Relaxed point defects in MnFe3Si4 (R3)

Each is one defect in a periodic cell, named by the atoms that it adds and removes. Nearby atoms may have rearranged, and its site needn't be the most stable one. Unless it was free, the lattice is the bulk crystal's, which may come from another functional.

One interstitial H atom (Fe12HMn4Si16, net moment 19.6 μB), relaxed in r2SCAN with the lattice free:
33
Lattice="6.2891 3.6326 -2.6032 6.2868 -3.6333 2.5965 0.0018 -7.2759 -2.6139" pbc="T T T"
Mn 6.305 -3.616 -5.193
Si 7.884 -3.433 -3.256
Si 5.701 -5.064 -3.242
Si 5.368 -2.354 -3.229
Mn 6.296 -7.245 -2.603
Mn 3.147 -1.805 -2.602
Si 3.167 -5.428 -2.335
Si 9.454 -5.424 -2.344
Si 6.315 0.022 -2.332
Fe 3.888 -7.632 -1.453
Fe 10.176 -7.63 -1.451
Fe 0.919 -4.959 -1.427
Fe 7.214 -4.954 -1.449
Fe 4.711 -3.722 -1.437
Fe 10.998 -3.72 -1.433
Fe 7.039 -2.186 -1.434
Fe 4.053 0.511 -1.424
Fe 7.855 1.74 -1.439
Si 5.376 -6.008 -0.651
Si 4.654 -1.607 -0.668
Si 2.207 -0.534 -0.654
Si 8.53 -0.512 -0.654
Si 5.676 -8.688 -0.579
Si 7.864 -7.069 -0.648
Si 2.548 -3.249 -0.639
Si 8.857 -3.248 -0.641
Si 11.027 -1.619 -0.641
Mn 3.173 -5.43 0.014
H 6.592 -1.684 0.095
Si 6.296 -3.708 0.268
Fe 7.022 -5.823 1.159
Fe 4.078 -3.121 1.167
Fe 7.853 -1.895 1.161

One interstitial C atom (CFe24Mn8Si32, net moment 36.6 μB), relaxed in r2SCAN with the lattice free:
65
Lattice="-6.3257 3.6521 5.1756 -6.3257 -3.6521 -5.1756 -12.6513 -7.3042 5.1756" pbc="T T T"
Si -7.317 -2.406 -3.333
Mn -9.514 -1.82 -2.475
Si -9.488 -5.478 -2.229
Mn -3.162 -1.825 -2.237
Fe -11.864 -5.016 -1.434
Fe -7.9 -3.651 -1.434
Fe -5.677 -2.258 -1.441
Si -13.652 -6.094 -0.567
Si -10.072 -3.361 -0.565
Si -7.94 -1.563 -0.567
Si -10.506 -0.53 -0.565
C -3.162 -1.825 -0.085
Mn -15.795 -5.483 0.001
Mn -9.488 -5.478 0.021
Mn -6.339 -0.012 0.001
Si -12.643 -3.646 0.36
Si -15.814 -9.13 0.48
Fe -14.914 -3.053 1.149
Fe -4.676 -1.991 1.149
Fe -2.549 -0.432 1.149
Fe -18.052 -8.617 1.234
Fe -14.25 -7.448 1.234
Fe -11.994 -5.821 1.179
Fe -8.533 -3.136 1.179
Fe -11.071 -1.983 1.195
Fe -8.813 -0.368 1.234
Si -14.239 -5.241 1.843
Si -6.908 -1.482 1.843
Si -16.433 -6.96 1.905
Si -16.74 -4.266 1.884
Si -10.423 -4.232 1.888
Si -13.237 -1.407 1.884
Si -11.057 0.205 1.905
Si -4.813 0.197 1.884
Si -7.299 1.278 1.905
Mn -18.969 -3.677 2.7
Mn -12.633 -3.632 2.7
Si -19.047 -7.273 2.885
Si -12.589 -7.258 2.885
Si -9.479 -1.902 2.885
Fe -14.931 -6.736 3.735
Fe -15.026 -4.114 3.741
Fe -7.856 -0.135 3.735
Fe -21.352 -6.8 3.781
Fe -17.404 -5.453 3.767
Fe -11.027 -5.498 3.781
Fe -8.736 -4.135 3.781
Fe -11.876 -1.389 3.767
Fe -5.509 1.366 3.767
Si -16.914 -7.64 4.483
Si -10.228 0.129 4.483
Si -7.648 2.035 4.483
Si -19.589 -5.18 4.611
Si -13.197 -5.123 4.609
Si -17.355 -3.39 4.611
Si -11.02 -3.418 4.611
Si -13.688 -2.378 4.611
Mn -12.655 -7.285 5.176
Si -15.823 -5.473 5.535
Si -12.65 -0.009 5.535
Fe -18.048 -4.944 6.37
Fe -14.263 -3.824 6.355
Fe -11.996 -2.202 6.37
Si -16.425 -3.258 7.064
Si -14.267 -1.638 7.064

One interstitial B atom (BFe24Mn8Si32, net moment 38.4 μB), relaxed in r2SCAN with the lattice free:
65
Lattice="6.3164 -3.6188 -5.1822 0.0041 -7.2763 5.2149 -12.6559 -7.2874 5.1893" pbc="T T T"
Mn 3.167 -1.878 -2.58
Mn -0.01 -7.272 -2.54
Si 2.784 -5.45 -2.331
B 4.674 -5.928 -2.183
Fe 3.811 -7.612 -1.427
Fe 0.82 -4.953 -1.399
Si -0.639 -8.701 -0.604
Si 1.538 -7.05 -0.59
Si -0.969 -6.021 -0.602
Si -3.143 -9.05 0.313
Si 3.149 -9.012 0.344
Si 0.02 -3.643 0.321
Fe -2.416 -11.284 1.151
Fe -5.422 -8.603 1.16
Fe 0.884 -8.6 1.163
Fe -1.601 -7.327 1.205
Fe 0.789 -5.832 1.245
Fe -2.289 -3.096 1.212
Fe 3.88 -11.278 1.254
Si -6.747 -12.295 1.747
Si -4.695 -10.688 1.911
Si -3.76 -6.925 1.939
Si -4.129 -4.208 1.914
Si -0.641 -12.364 1.987
Si 1.502 -10.668 1.981
Si -7.283 -9.608 1.973
Si -0.963 -9.624 1.98
Si -1.553 -5.211 1.978
Mn -3.16 -9.082 2.639
Mn -6.392 -14.479 2.67
Si -3.121 -12.724 2.864
Si -6.32 -7.269 2.88
Si -0.001 -7.309 2.869
Fe -7.899 -11.223 3.701
Fe -5.634 -9.504 3.739
Fe -2.468 -14.915 3.79
Fe -5.392 -12.162 3.79
Fe -1.615 -11.013 3.801
Fe 0.68 -9.478 3.795
Fe -8.61 -6.788 3.783
Fe -2.327 -6.781 3.833
Fe -4.766 -5.548 3.769
Si -4.758 -14.361 4.527
Si -10.109 -10.528 4.524
Si -7.931 -8.982 4.497
Si -10.427 -7.907 4.525
Si -4.172 -7.849 4.531
Si -6.975 -15.972 4.555
Si -3.762 -10.487 4.582
Si -1.572 -8.896 4.567
Si -7.1 -13.396 4.775
Mn -9.418 -12.718 5.204
Mn -3.179 -12.714 5.191
Mn -6.384 -7.293 5.208
Si -6.343 -10.888 5.514
Fe -8.587 -10.474 6.343
Fe -4.837 -9.165 6.322
Fe -7.916 -14.648 6.42
Fe -5.567 -13.115 6.414
Fe -11.011 -9.19 6.357
Si -10.078 -14.268 7.162
Si -7.908 -12.54 7.199
Si -10.492 -11.399 7.188
Fe -11.064 -12.903 8.964
Mn -12.609 -14.502 10.343

One interstitial Cu atom (CuFe24Mn8Si32, net moment 41.6 μB), relaxed in r2SCAN with the lattice free:
65
Lattice="-6.3548 -3.6767 -5.2213 -0.0054 -7.3356 5.2153 -12.7285 -7.334 5.2306" pbc="T T T"
Si -6.8 -5.265 -3.201
Si -4.744 -3.491 -3.232
Fe -8.807 -7.634 -1.556
Fe -5.436 -5.03 -1.373
Si -11.19 -7.126 -0.779
Si -1.633 -1.647 -0.768
Si -6.988 -8.781 -0.669
Si -4.769 -7.189 -0.696
Si -7.28 -6.102 -0.68
Si -3.817 -3.293 -0.708
Si -13.359 -8.804 -0.641
Mn -9.521 -5.529 0.038
Mn -3.194 -5.499 0.013
Mn -12.78 -11.005 0.062
Mn -6.393 -11.003 0.05
Si -9.484 -8.621 0.241
Si -6.332 -3.679 0.309
Cu -10.389 -10.486 0.572
Fe -5.502 -8.699 1.145
Fe -2.263 -3.17 1.106
Fe -8.542 -11.602 1.243
Fe -15.117 -11.461 1.213
Fe -11.807 -8.572 1.164
Fe -7.927 -7.356 1.183
Fe -5.563 -5.958 1.223
Si -7.362 -9.715 1.923
Si -3.736 -7.08 1.91
Si -4.149 -4.162 1.915
Si -13.36 -12.643 1.97
Si -13.753 -9.631 1.961
Si -7.938 -5.278 2.016
Si -1.584 -5.285 1.956
Si -10.109 -6.929 2.052
Si -11.641 -10.888 2.228
Mn -15.909 -9.24 2.57
Mn -9.608 -9.216 2.633
Mn -6.356 -3.725 2.608
Si -15.914 -12.923 2.909
Si -9.621 -12.83 2.883
Si -6.448 -7.416 2.931
Fe -5.771 -9.66 3.727
Fe -4.808 -5.655 3.697
Fe -15.232 -15.105 3.787
Fe -14.325 -11.201 3.791
Fe -8.043 -11.141 3.757
Fe -8.675 -6.905 3.842
Fe -2.342 -6.773 3.823
Fe -11.899 -12.349 3.89
Fe -12.07 -9.507 3.852
Si -4.282 -8.12 4.162
Si -13.727 -13.498 4.525
Si -10.225 -10.651 4.601
Si -7.951 -9.023 4.57
Si -10.537 -7.911 4.609
Si -15.936 -16.516 5.5
Si -12.702 -10.965 5.572
Fe -14.318 -14.714 6.405
Fe -11.954 -13.272 6.419
Fe -8.664 -10.566 6.353
Fe -11.099 -9.26 6.413
Fe -4.811 -9.233 6.354
Si -10.507 -11.555 7.218
Mn -12.706 -11.068 7.865
Si -12.77 -14.683 8.152
Fe -11.18 -12.991 9.01

One interstitial O atom (Fe24Mn8OSi32, net moment 42 μB), relaxed in r2SCAN with the lattice free:
65
Lattice="-6.3034 -3.6573 -5.1992 -0.017 -7.3201 5.2252 -12.6656 -7.3156 5.2742" pbc="T T T"
Si -6.887 -5.214 -3.3
Si -4.705 -3.439 -3.298
Mn -6.322 -7.343 -2.541
Fe -8.87 -7.884 -1.429
Fe -5.396 -4.936 -1.432
O -8.428 -5.409 -1.134
Si -6.908 -8.811 -0.693
Si -4.729 -7.165 -0.668
Si -13.258 -8.738 -0.608
Si -11.145 -7.135 -0.618
Si -7.06 -6.313 -0.6
Si -3.756 -3.29 -0.63
Si -1.609 -1.675 -0.617
Mn -12.649 -10.955 0.052
Si -9.505 -9.194 0.418
Si -15.784 -9.147 0.382
Si -6.331 -3.669 0.38
Fe -15.059 -11.356 1.24
Fe -8.737 -11.395 1.188
Fe -11.785 -8.731 1.226
Fe -5.418 -8.673 1.163
Fe -7.963 -7.422 1.21
Fe -5.614 -5.893 1.171
Fe -2.33 -3.213 1.199
Si -7.311 -9.661 1.859
Si -3.789 -6.981 1.929
Si -1.524 -5.272 1.926
Si -4.201 -4.218 1.909
Si -13.255 -12.461 2.043
Si -11.019 -10.804 2.031
Si -13.652 -9.693 2.005
Si -7.858 -5.293 2.015
Si -10.132 -7.105 2.051
Mn -12.663 -14.638 2.711
Mn -9.475 -9.207 2.729
Mn -3.184 -9.146 2.679
Si -9.609 -12.852 2.792
Si -15.802 -12.768 2.92
Si -12.687 -7.353 2.899
Si -6.324 -7.338 2.87
Fe -7.765 -10.91 3.706
Fe -15.145 -15.022 3.842
Fe -11.683 -12.281 3.827
Fe -14.237 -11.081 3.845
Fe -5.614 -9.559 3.763
Fe -12.008 -9.538 3.821
Fe -2.3 -6.854 3.774
Fe -8.593 -6.785 3.817
Fe -4.742 -5.603 3.792
Si -13.569 -13.38 4.604
Si -7.965 -8.908 4.627
Si -10.414 -7.927 4.608
Si -4.128 -7.893 4.597
Si -10.142 -10.526 4.655
Mn -12.653 -7.341 5.224
Mn -15.808 -12.836 5.251
Mn -9.702 -12.795 5.493
Si -12.656 -11.013 5.597
Fe -4.857 -9.24 6.345
Fe -14.287 -14.718 6.445
Fe -11.107 -9.202 6.446
Fe -11.904 -13.232 6.486
Fe -8.651 -10.522 6.457
Si -10.557 -11.43 7.318
Fe -11.067 -13.001 9.05

One interstitial F atom (FFe24Mn8Si32, net moment 42.9 μB), relaxed in r2SCAN with the lattice free:
65
Lattice="-6.3566 3.6315 5.2454 -6.3477 -3.658 -5.2154 -12.7316 -7.3492 5.2842" pbc="T T T"
Mn -6.333 -3.636 -5.159
Si -7.273 -2.291 -3.182
Mn -9.536 -1.879 -2.592
Fe -7.964 -3.801 -1.42
Fe -5.703 -2.269 -1.411
Fe -11.784 -5.032 -1.347
Si -13.661 -6.109 -0.634
Si -10.137 -3.267 -0.588
Si -7.973 -1.673 -0.624
Si -10.478 -0.6 -0.631
Mn -9.562 -5.495 0.071
Mn -6.426 -0.018 0.128
Si -6.413 -3.674 0.316
Si -12.738 -3.651 0.371
F -3.932 -0.735 0.357
Fe -11.994 -5.887 1.207
Fe -15.021 -3.193 1.221
Fe -8.658 -3.218 1.219
Fe -11.128 -1.905 1.246
Fe -8.773 -0.427 1.233
Fe -2.241 -0.274 1.224
Fe -18.176 -8.661 1.271
Fe -14.266 -7.364 1.259
Fe -4.933 -2.072 1.507
Si -16.441 -6.989 1.899
Si -14.273 -5.257 1.977
Si -10.494 -4.243 2.027
Si -13.277 -1.539 2.021
Si -11.075 0.209 2.037
Si -16.812 -4.325 2.05
Si -7.075 -1.576 2.05
Si -7.35 1.325 2.07
Si -4.921 0.247 2.217
Mn -19.08 -3.786 2.674
Mn -12.685 -3.699 2.721
Si -9.554 -1.916 2.933
Si -19.192 -7.28 2.96
Si -15.786 -1.879 2.986
Fe -14.909 -6.777 3.825
Fe -17.509 -5.647 3.814
Fe -11.149 -5.627 3.829
Fe -15.127 -4.111 3.845
Fe -7.952 -0.223 3.815
Fe -21.364 -6.885 3.884
Fe -8.839 -4.085 3.877
Fe -11.824 -1.407 3.863
Fe -5.691 1.444 3.913
Si -17.059 -7.845 4.022
Si -7.954 1.973 4.548
Si -19.676 -5.165 4.648
Si -17.485 -3.54 4.644
Si -10.14 0.34 4.561
Si -13.29 -5.113 4.679
Si -11.112 -3.521 4.651
Si -13.685 -2.434 4.658
Mn -9.516 -1.842 5.253
Si -22.245 -5.568 5.604
Si -15.91 -5.456 5.568
Fe -12.008 -2.246 6.446
Fe -18.184 -5.085 6.492
Fe -14.365 -3.771 6.461
Si -16.52 -3.35 7.278
Si -14.382 -1.682 7.287
Mn -22.241 -5.547 7.913
Si -19.008 -3.712 8.217
